Relaxed structures from a DFT study of Ag at the Σ3 (112)[1-10] symmetric tilt grain boundary in fcc Cu

They can include metastable forms and reference structures, such as a clean host or a free molecule. Learned potentials proposed many of the starting structures, and made any amorphous part.

A periodic cell (AgCu231), relaxed in r2SCAN with the first 20 atoms held:
232
Lattice="5.0567 6.1932 0 -5.0567 6.1932 0 0 0 42.5377" pbc="T T T"
Cu 0 0.061 0.922
Cu -1.264 4.151 0.874
Cu 1.264 4.15 0.874
Cu -2.528 6.254 0.922
Cu 0 6.254 0.922
Cu 2.528 6.254 0.922
Cu -1.264 10.344 0.874
Cu 1.264 10.344 0.874
Cu -2.529 3.63 40.982
Cu 0 3.63 40.982
Cu 2.529 3.63 40.982
Cu 0 9.823 40.982
Cu -3.793 5.758 41.424
Cu -1.264 5.758 41.424
Cu 1.264 5.758 41.424
Cu 3.793 5.758 41.424
Cu -1.264 1.926 42.401
Cu 1.264 1.926 42.401
Cu -1.264 8.119 42.401
Cu 1.264 8.119 42.401
Cu 0.001 2.327 2.022
Cu -2.527 8.52 2.022
Cu 0.001 8.52 2.022
Cu 2.53 8.52 2.022
Cu -3.791 6.575 2.954
Cu -1.262 6.576 2.954
Cu 1.266 6.576 2.954
Cu 3.794 6.575 2.953
Cu -2.525 4.49 3.235
Cu 0.003 4.49 3.235
Cu 2.531 4.49 3.236
Cu 0.003 10.684 3.236
Cu -1.262 2.526 4.204
Cu 1.267 2.526 4.205
Cu -1.262 8.719 4.205
Cu 1.267 8.719 4.205
Cu 0.001 0.474 5.024
Cu -2.527 6.667 5.024
Cu 0.002 6.667 5.024
Cu 2.53 6.667 5.024
Cu 1.265 4.603 5.55
Cu -1.264 4.603 5.55
Cu -1.264 10.796 5.551
Cu 1.265 10.796 5.55
Cu 0 2.566 6.388
Cu -2.528 8.759 6.388
Cu 0.001 8.759 6.388
Cu 2.529 8.759 6.388
Cu -3.794 6.687 7.148
Cu -1.265 6.687 7.148
Cu 1.264 6.687 7.148
Cu 3.792 6.687 7.148
Cu -2.531 4.626 7.792
Cu -0.002 4.626 7.792
Cu 2.526 4.626 7.793
Cu -0.002 10.82 7.792
Cu -1.267 2.571 8.57
Cu 1.262 2.571 8.571
Cu -1.267 8.765 8.571
Cu 1.262 8.765 8.571
Cu -0.004 0.503 9.309
Cu -2.532 6.697 9.308
Cu -0.003 6.697 9.308
Cu 2.525 6.697 9.309
Cu -1.269 4.635 9.998
Cu 1.259 4.636 10
Cu -1.269 10.829 10.001
Cu 1.26 10.829 10
Cu -0.005 2.575 10.755
Cu -2.534 8.768 10.755
Cu -0.004 8.768 10.755
Cu 2.525 8.768 10.755
Cu -3.799 6.704 11.485
Cu -1.27 6.704 11.482
Cu 1.259 6.704 11.485
Cu 3.787 6.704 11.486
Cu -2.534 4.641 12.19
Cu -0.008 4.641 12.19
Cu 2.521 4.641 12.192
Cu -0.006 10.834 12.192
Cu -1.271 2.579 12.946
Cu 1.256 2.578 12.944
Cu -1.271 8.772 12.942
Cu 1.26 8.772 12.944
Cu -0.008 0.516 13.668
Cu -2.535 6.709 13.662
Cu -0.008 6.709 13.662
Cu 2.521 6.709 13.668
Cu -1.272 4.644 14.376
Cu 1.251 4.644 14.372
Cu 3.784 4.646 14.373
Cu 1.261 10.838 14.372
Cu -0.012 2.583 15.147
Cu -2.538 8.774 15.137
Cu -0.007 8.774 15.137
Cu 2.523 8.776 15.148
Cu -3.798 6.717 15.844
Cu -1.273 6.714 15.841
Cu 1.252 6.717 15.844
Cu 3.784 6.72 15.851
Cu 2.508 4.65 16.534
Cu 0.001 10.843 16.534
Cu -2.533 4.648 16.557
Cu -0.015 4.648 16.557
Cu 1.246 2.587 17.349
Cu -1.274 8.771 17.339
Cu 1.261 8.78 17.349
Cu -1.274 2.592 17.381
Cu -0.005 0.54 18.016
Cu -2.537 6.718 18.016
Cu -0.013 6.718 18.017
Cu 2.512 6.733 18.016
Cu 3.781 4.66 18.641
Cu 1.255 4.642 18.72
Cu -1.276 4.655 18.738
Cu 1.25 10.835 18.72
Cu -2.578 8.769 19.571
Cu 0.027 8.769 19.571
Cu -0.017 2.613 19.677
Cu 2.524 8.806 19.678
Cu 1.258 6.674 20.15
Cu 3.782 6.705 20.142
Cu -3.807 6.674 20.15
Cu -1.274 6.722 20.172
Cu -1.274 4.299 21.124
Cu 1.193 4.286 21.122
Ag -1.274 10.393 21.119
Cu 1.315 10.479 21.121
Cu -1.278 2.088 22.163
Cu 1.271 2.085 22.178
Cu -2.549 6.146 22.173
Cu -0.003 6.146 22.173
Cu -5.051 6.193 22.198
Cu 2.5 6.194 22.198
Cu 1.23 8.278 22.178
Cu -1.278 8.176 22.443
Cu -2.533 3.923 23.319
Cu -0.022 3.924 23.319
Cu 2.48 3.923 23.376
Cu 0.022 10.116 23.377
Cu -3.796 5.903 24.236
Cu -1.277 5.917 24.221
Cu 1.241 5.903 24.236
Cu 3.779 5.894 24.226
Cu -0.017 1.788 24.567
Cu 2.518 7.981 24.567
Cu -2.555 7.98 24.653
Cu -0.001 7.98 24.653
Cu -1.278 3.782 25.511
Cu 1.233 3.779 25.533
Cu -1.278 9.974 25.535
Cu 1.268 9.972 25.534
Cu -2.536 5.844 26.322
Cu -0.018 5.844 26.322
Cu 2.514 5.841 26.314
Cu -0.01 12.034 26.314
Cu -1.275 1.711 26.875
Cu 1.245 1.708 26.897
Cu -1.276 7.903 26.912
Cu 1.26 7.901 26.897
Cu -2.534 3.751 27.709
Cu -0.017 3.751 27.709
Cu 2.513 3.751 27.709
Cu -0.008 9.944 27.709
Cu -3.803 5.818 28.456
Cu -1.274 5.818 28.463
Cu 1.254 5.818 28.456
Cu 3.782 5.82 28.45
Cu -0.011 1.684 29.119
Cu -2.539 7.877 29.125
Cu -0.006 7.877 29.125
Cu 2.523 7.877 29.119
Cu -1.273 3.737 29.893
Cu 1.254 3.738 29.889
Cu -1.272 9.931 29.887
Cu 1.257 9.931 29.889
Cu -2.537 5.801 30.624
Cu -0.006 5.801 30.625
Cu 2.522 5.801 30.62
Cu -0.008 11.994 30.62
Cu -1.27 1.666 31.322
Cu 1.256 1.667 31.322
Cu -1.27 7.86 31.323
Cu 1.26 7.86 31.322
Cu -2.535 3.724 32.074
Cu -0.006 3.724 32.074
Cu 2.522 3.724 32.072
Cu -0.006 9.917 32.072
Cu -3.799 5.784 32.799
Cu -1.269 5.784 32.801
Cu 1.26 5.784 32.799
Cu 3.787 5.784 32.798
Cu -0.004 1.652 33.51
Cu -2.533 7.846 33.509
Cu -0.004 7.846 33.509
Cu 2.524 7.845 33.51
Cu -1.268 3.71 34.263
Cu 1.26 3.71 34.263
Cu -1.268 9.903 34.262
Cu 1.26 9.903 34.263
Cu -2.532 5.769 34.978
Cu -0.003 5.769 34.978
Cu 2.526 5.769 34.978
Cu -0.003 11.963 34.978
Cu -1.267 1.639 35.689
Cu 1.262 1.639 35.689
Cu -1.267 7.832 35.688
Cu 1.262 7.832 35.689
Cu -2.53 3.697 36.464
Cu -0.002 3.697 36.464
Cu 2.526 3.697 36.463
Cu -0.002 9.89 36.464
Cu -3.794 5.751 37.152
Cu -1.266 5.751 37.151
Cu 1.263 5.752 37.152
Cu 3.791 5.751 37.152
Cu 0 1.626 37.859
Cu -2.529 7.819 37.858
Cu 0 7.819 37.858
Cu 2.528 7.819 37.859
Cu -1.264 3.68 38.687
Cu 1.264 3.68 38.686
Cu -1.264 9.874 38.686
Cu 1.264 9.873 38.686
Cu -2.528 5.73 39.309
Cu 0 5.73 39.309
Cu 2.529 5.73 39.309
Cu 0 11.923 39.309
Cu -1.263 1.611 40.015
Cu 1.266 1.611 40.015
Cu -1.262 7.804 40.015
Cu 1.266 7.804 40.015

A periodic cell (AgCu231), relaxed in r2SCAN with the first 20 atoms held:
232
Lattice="5.0567 6.1932 0 -5.0567 6.1932 0 0 0 42.5377" pbc="T T T"
Cu 0 0.061 0.922
Cu -1.264 4.151 0.874
Cu 1.264 4.15 0.874
Cu -2.528 6.254 0.922
Cu 0 6.254 0.922
Cu 2.528 6.254 0.922
Cu -1.264 10.344 0.874
Cu 1.264 10.344 0.874
Cu -2.529 3.63 40.982
Cu 0 3.63 40.982
Cu 2.529 3.63 40.982
Cu 0 9.823 40.982
Cu -3.793 5.758 41.424
Cu -1.264 5.758 41.424
Cu 1.264 5.758 41.424
Cu 3.793 5.758 41.424
Cu -1.264 1.926 42.401
Cu 1.264 1.926 42.401
Cu -1.264 8.119 42.401
Cu 1.264 8.119 42.401
Cu 0.001 2.329 2.023
Cu -2.527 8.522 2.023
Cu 0.001 8.522 2.023
Cu 2.53 8.522 2.022
Cu -3.791 6.58 2.956
Cu -1.262 6.58 2.956
Cu 1.266 6.58 2.956
Cu 3.794 6.58 2.956
Cu -2.525 4.495 3.234
Cu 0.003 4.495 3.234
Cu 2.532 4.495 3.234
Cu 0.003 10.688 3.234
Cu -1.262 2.534 4.206
Cu 1.267 2.534 4.206
Cu -1.262 8.727 4.206
Cu 1.267 8.727 4.206
Cu 0.002 0.484 5.027
Cu -2.527 6.678 5.027
Cu 0.002 6.678 5.027
Cu 2.53 6.678 5.027
Cu -1.263 4.614 5.55
Cu 1.265 4.614 5.55
Cu -1.263 10.807 5.55
Cu 1.265 10.807 5.55
Cu 0.001 2.579 6.39
Cu -2.527 8.773 6.391
Cu 0.001 8.773 6.391
Cu 2.529 8.773 6.39
Cu -3.793 6.702 7.152
Cu -1.264 6.702 7.152
Cu 1.264 6.702 7.152
Cu 3.792 6.702 7.152
Cu -2.53 4.642 7.793
Cu -0.002 4.642 7.793
Cu 2.527 4.642 7.794
Cu -0.002 10.835 7.794
Cu -1.266 2.588 8.574
Cu 1.262 2.589 8.575
Cu -1.266 8.782 8.575
Cu 1.263 8.782 8.575
Cu -0.003 0.522 9.314
Cu -2.532 6.715 9.312
Cu -0.002 6.715 9.312
Cu 2.526 6.715 9.314
Cu -3.797 4.655 10.002
Cu -1.268 4.655 10
Cu 1.26 4.655 10.002
Cu 3.788 4.655 10.004
Cu -0.006 2.595 10.76
Cu -2.534 8.789 10.76
Cu -0.003 8.789 10.76
Cu 2.526 8.788 10.76
Cu -3.799 6.726 11.49
Cu -1.269 6.726 11.487
Cu 1.26 6.726 11.491
Cu 3.788 6.726 11.494
Cu -2.533 4.663 12.192
Cu -0.008 4.663 12.192
Cu 2.521 4.664 12.196
Cu -0.005 10.857 12.196
Cu -1.271 8.796 12.947
Cu -1.271 2.601 12.956
Cu 1.255 2.602 12.951
Cu 1.26 8.795 12.951
Cu -0.007 0.542 13.678
Cu -2.535 6.734 13.667
Cu -0.008 6.734 13.667
Cu 2.521 6.735 13.678
Cu -3.794 4.672 14.373
Cu -1.272 4.668 14.376
Cu 1.249 4.672 14.373
Cu 3.785 4.672 14.377
Cu -2.538 8.803 15.144
Cu -0.007 8.802 15.144
Cu -0.008 2.609 15.162
Cu 2.52 8.802 15.162
Cu -1.273 6.737 15.844
Cu 3.783 6.746 15.866
Cu -3.795 6.752 15.855
Cu 1.248 6.752 15.855
Cu 2.495 4.682 16.528
Cu 0.014 10.875 16.529
Cu -2.532 4.677 16.554
Cu -0.017 4.677 16.554
Cu -1.274 8.759 17.337
Cu -1.275 2.624 17.385
Cu 1.27 2.625 17.386
Cu 1.238 8.817 17.385
Cu 0.011 0.606 18.026
Cu -2.535 6.75 18.034
Cu -0.016 6.75 18.034
Cu 2.495 6.8 18.026
Cu -3.736 4.661 18.732
Cu -1.276 4.661 18.736
Cu 1.183 4.662 18.732
Ag 3.78 4.659 18.795
Cu -0.007 2.642 19.699
Cu 2.511 8.835 19.699
Cu -2.56 8.762 19.759
Cu 0.007 8.762 19.758
Cu -3.82 6.671 20.164
Cu -1.275 6.664 20.169
Cu 1.269 6.672 20.164
Cu 3.781 6.784 20.21
Cu -1.276 4.298 21.14
Cu 1.264 4.308 21.137
Cu 1.242 10.501 21.137
Cu -1.276 10.466 21.258
Cu -1.28 2.089 22.213
Cu 1.249 2.083 22.164
Cu -2.548 6.161 22.193
Cu -0.006 6.161 22.193
Cu 2.514 6.173 22.209
Cu -1.279 8.245 22.218
Cu 1.249 8.276 22.164
Cu -0.011 12.367 22.209
Cu -2.545 3.919 23.313
Cu -0.013 3.919 23.313
Cu 2.5 3.906 23.341
Cu -0.002 10.099 23.341
Cu -3.805 5.87 24.242
Cu -1.279 5.874 24.231
Cu 1.247 5.87 24.242
Cu 3.778 5.866 24.241
Cu -0.015 1.761 24.548
Cu 2.511 7.954 24.548
Cu -2.546 7.95 24.564
Cu -0.014 7.95 24.565
Cu -1.28 3.736 25.501
Cu 1.244 3.733 25.512
Cu -1.28 9.925 25.514
Cu 1.254 9.927 25.512
Cu -2.54 5.791 26.316
Cu -0.017 5.791 26.316
Cu 2.513 5.79 26.317
Cu -0.014 11.983 26.317
Cu -1.278 1.661 26.857
Cu 1.25 1.66 26.863
Cu -1.278 7.853 26.868
Cu 1.252 7.853 26.863
Cu -2.539 3.699 27.692
Cu -0.015 3.699 27.692
Cu 2.514 3.699 27.694
Cu -0.012 9.892 27.694
Cu -3.804 5.77 28.448
Cu -1.276 5.77 28.449
Cu 1.251 5.77 28.448
Cu 3.781 5.77 28.447
Cu -0.011 1.637 29.099
Cu -2.539 7.83 29.102
Cu -0.01 7.83 29.102
Cu 2.519 7.83 29.099
Cu -1.274 3.692 29.877
Cu 1.253 3.692 29.876
Cu -1.274 9.885 29.876
Cu 1.255 9.885 29.876
Cu -2.537 5.759 30.612
Cu -0.009 5.759 30.612
Cu 2.519 5.759 30.611
Cu -0.009 11.952 30.611
Cu -1.272 1.627 31.307
Cu 1.256 1.627 31.307
Cu -1.272 7.82 31.308
Cu 1.257 7.82 31.307
Cu -2.536 3.687 32.062
Cu -0.007 3.687 32.062
Cu 2.521 3.687 32.061
Cu -0.007 9.88 32.061
Cu -3.799 5.75 32.79
Cu -1.271 5.75 32.79
Cu 1.258 5.75 32.79
Cu 3.786 5.75 32.789
Cu -0.006 1.62 33.499
Cu -2.534 7.813 33.499
Cu -0.005 7.813 33.499
Cu 2.523 7.813 33.499
Cu -1.269 3.681 34.254
Cu 1.259 3.681 34.254
Cu -1.269 9.874 34.253
Cu 1.259 9.874 34.254
Cu -2.533 5.743 34.97
Cu -0.004 5.743 34.97
Cu 2.524 5.743 34.97
Cu -0.004 11.937 34.97
Cu -1.267 1.615 35.682
Cu 1.261 1.615 35.682
Cu -1.268 7.809 35.682
Cu 1.261 7.809 35.682
Cu -2.531 3.677 36.457
Cu -0.003 3.677 36.457
Cu 2.526 3.677 36.457
Cu -0.003 9.87 36.457
Cu -3.795 5.734 37.147
Cu -1.266 5.734 37.147
Cu 1.262 5.734 37.147
Cu 3.791 5.734 37.147
Cu -0.001 1.611 37.855
Cu -2.529 7.805 37.855
Cu -0.001 7.805 37.854
Cu 2.527 7.805 37.855
Cu -1.265 3.67 38.682
Cu 1.264 3.67 38.681
Cu -1.265 9.863 38.681
Cu 1.264 9.863 38.681
Cu -2.529 5.722 39.307
Cu 0 5.722 39.307
Cu 2.528 5.722 39.307
Cu 0 11.915 39.307
Cu -1.263 1.607 40.014
Cu 1.265 1.607 40.014
Cu -1.263 7.8 40.014
Cu 1.265 7.8 40.014

A periodic cell (AgCu231), relaxed in r2SCAN with the first 20 atoms held:
232
Lattice="5.0567 6.1932 0 -5.0567 6.1932 0 0 0 42.5377" pbc="T T T"
Cu 0 0.061 0.922
Cu -1.264 4.151 0.874
Cu 1.264 4.15 0.874
Cu -2.528 6.254 0.922
Cu 0 6.254 0.922
Cu 2.528 6.254 0.922
Cu -1.264 10.344 0.874
Cu 1.264 10.344 0.874
Cu -2.529 3.63 40.982
Cu 0 3.63 40.982
Cu 2.529 3.63 40.982
Cu 0 9.823 40.982
Cu -3.793 5.758 41.424
Cu -1.264 5.758 41.424
Cu 1.264 5.758 41.424
Cu 3.793 5.758 41.424
Cu -1.264 1.926 42.401
Cu 1.264 1.926 42.401
Cu -1.264 8.119 42.401
Cu 1.264 8.119 42.401
Cu 0.001 2.332 2.022
Cu -2.527 8.525 2.022
Cu 0.001 8.525 2.022
Cu 2.53 8.525 2.022
Cu -3.791 6.588 2.957
Cu -1.263 6.588 2.957
Cu 1.266 6.588 2.957
Cu 3.794 6.588 2.957
Cu -2.525 4.504 3.226
Cu 0.003 4.504 3.227
Cu 2.531 4.504 3.226
Cu 0.003 10.697 3.226
Cu -1.262 2.548 4.204
Cu 1.267 2.549 4.204
Cu -1.262 8.742 4.204
Cu 1.267 8.742 4.204
Cu 0.002 0.505 5.027
Cu -2.527 6.698 5.027
Cu 0.001 6.698 5.027
Cu 2.53 6.698 5.027
Cu -1.263 4.634 5.543
Cu 1.265 4.634 5.543
Cu -1.263 10.827 5.543
Cu 1.265 10.827 5.543
Cu 0.001 2.603 6.388
Cu -2.527 8.797 6.388
Cu 0.001 8.797 6.388
Cu 2.529 8.797 6.388
Cu -3.793 6.728 7.15
Cu 1.263 6.728 7.149
Cu 3.792 6.728 7.149
Cu -1.265 6.728 7.15
Cu -2.531 4.669 7.789
Cu -0.002 4.669 7.788
Cu 2.526 4.669 7.788
Cu -0.002 10.862 7.788
Cu -1.266 2.618 8.571
Cu 1.263 2.618 8.572
Cu -1.266 8.811 8.572
Cu 1.262 8.811 8.572
Cu -0.003 0.552 9.307
Cu -2.531 6.746 9.309
Cu -0.003 6.746 9.309
Cu 2.525 6.746 9.307
Cu -3.798 4.687 9.998
Cu -1.269 4.687 9.998
Cu 1.26 4.687 9.998
Cu 3.788 4.687 9.997
Cu -0.004 2.63 10.756
Cu -2.532 8.823 10.758
Cu -0.005 8.823 10.758
Cu 2.523 8.823 10.756
Cu -3.798 6.762 11.483
Cu -1.269 6.761 11.486
Cu 1.259 6.761 11.483
Cu 3.787 6.761 11.48
Cu -2.536 4.7 12.19
Cu -0.005 4.7 12.19
Cu 2.524 4.699 12.191
Cu -0.008 10.893 12.191
Cu -1.271 2.641 12.943
Cu 1.259 2.641 12.949
Cu 1.256 8.834 12.949
Cu -1.271 8.835 12.954
Cu -0.01 0.58 13.659
Cu -2.538 6.775 13.663
Cu -0.006 6.775 13.663
Cu 2.524 6.773 13.659
Cu -3.805 4.711 14.375
Cu -1.272 4.712 14.369
Cu 1.26 4.711 14.375
Cu 3.784 4.71 14.383
Cu -0.01 2.652 15.144
Cu 2.521 8.846 15.143
Cu -2.538 8.847 15.161
Cu -0.008 8.847 15.161
Cu -3.814 6.791 15.831
Cu -1.273 6.791 15.832
Cu 1.268 6.791 15.831
Cu 3.783 6.787 15.841
Cu -2.54 4.72 16.539
Cu -0.009 4.72 16.539
Cu 2.52 4.724 16.564
Cu -0.011 10.917 16.563
Cu -1.275 2.653 17.358
Cu 1.243 2.676 17.378
Cu -1.275 8.858 17.392
Cu 1.264 8.869 17.378
Cu -0.021 0.619 18.016
Cu -2.573 6.806 17.959
Cu 0.022 6.806 17.959
Cu 2.527 6.812 18.016
Cu -3.791 4.749 18.722
Cu -1.276 4.68 18.689
Cu 1.239 4.749 18.722
Cu 3.781 4.744 18.736
Cu -0.02 2.71 19.691
Cu 2.526 8.903 19.691
Cu -2.578 8.967 19.664
Cu 0.026 8.967 19.664
Cu -3.863 6.778 20.158
Ag -1.275 6.786 20.158
Cu 1.312 6.777 20.157
Cu 3.781 6.762 20.168
Cu 1.245 4.422 21.129
Cu -1.276 10.572 21.148
Cu 1.26 10.615 21.129
Cu -1.276 4.365 21.154
Cu -1.28 2.16 22.145
Cu 1.249 2.185 22.11
Cu 1.247 8.378 22.11
Cu -0.018 0.065 22.231
Cu 2.52 6.258 22.231
Cu -2.577 6.254 22.274
Cu 0.022 6.253 22.274
Cu -1.28 8.363 22.265
Cu -2.544 3.976 23.312
Cu -0.016 3.976 23.312
Cu 2.501 3.989 23.313
Cu -0.004 10.182 23.313
Cu -3.818 5.904 24.288
Cu -1.28 5.908 24.277
Cu 1.258 5.904 24.288
Cu 3.777 5.907 24.27
Cu -0.019 1.803 24.502
Cu -2.554 7.995 24.521
Cu -0.009 7.995 24.521
Cu 2.512 7.996 24.501
Cu -1.281 3.747 25.5
Cu 1.245 3.745 25.504
Cu -1.281 9.941 25.497
Cu 1.25 9.939 25.504
Cu -2.544 5.787 26.342
Cu -0.016 5.787 26.343
Cu 2.516 5.786 26.343
Cu -0.019 11.979 26.343
Cu -1.28 1.662 26.835
Cu 1.247 1.66 26.838
Cu -1.28 7.855 26.839
Cu 1.251 7.853 26.838
Cu -2.543 3.69 27.691
Cu -0.016 3.69 27.691
Cu 2.513 3.689 27.689
Cu -0.015 9.882 27.689
Cu -3.807 5.762 28.459
Cu -1.278 5.762 28.46
Cu 1.251 5.762 28.459
Cu 3.779 5.762 28.46
Cu -0.012 1.631 29.089
Cu -2.541 7.823 29.09
Cu -0.011 7.823 29.09
Cu 2.517 7.824 29.089
Cu -1.276 3.683 29.876
Cu 1.252 3.683 29.875
Cu -1.276 9.876 29.875
Cu 1.252 9.876 29.874
Cu -2.539 5.752 30.616
Cu -0.01 5.752 30.616
Cu 2.518 5.752 30.616
Cu -0.011 11.945 30.616
Cu -1.273 1.62 31.302
Cu 1.255 1.621 31.302
Cu -1.273 7.813 31.302
Cu 1.255 7.814 31.302
Cu -2.538 3.68 32.061
Cu -0.009 3.68 32.061
Cu 2.519 3.68 32.061
Cu -0.009 9.873 32.061
Cu -3.8 5.745 32.791
Cu -1.272 5.744 32.791
Cu 1.256 5.745 32.791
Cu 3.785 5.744 32.791
Cu -0.007 1.615 33.496
Cu -2.535 7.809 33.496
Cu -0.007 7.809 33.496
Cu 2.522 7.809 33.496
Cu -1.271 3.676 34.253
Cu 1.258 3.677 34.254
Cu -1.27 9.87 34.253
Cu 1.258 9.87 34.253
Cu -2.534 5.74 34.97
Cu -0.005 5.739 34.971
Cu 2.523 5.739 34.971
Cu -0.005 11.933 34.971
Cu -1.268 1.612 35.681
Cu 1.26 1.612 35.681
Cu -1.268 7.805 35.681
Cu 1.26 7.805 35.681
Cu -2.532 3.674 36.456
Cu -0.004 3.674 36.457
Cu 2.525 3.674 36.457
Cu -0.004 9.867 36.457
Cu -3.795 5.732 37.147
Cu -1.267 5.732 37.147
Cu 1.261 5.732 37.147
Cu 3.79 5.732 37.147
Cu -0.002 1.609 37.854
Cu -2.53 7.803 37.854
Cu -0.002 7.803 37.854
Cu 2.527 7.803 37.854
Cu -1.265 3.669 38.681
Cu 1.263 3.669 38.681
Cu -1.265 9.862 38.681
Cu 1.263 9.862 38.681
Cu -2.529 5.721 39.307
Cu -0.001 5.721 39.307
Cu 2.528 5.721 39.307
Cu -0.001 11.914 39.307
Cu -1.264 1.606 40.014
Cu 1.265 1.606 40.014
Cu -1.264 7.799 40.014
Cu 1.265 7.8 40.013
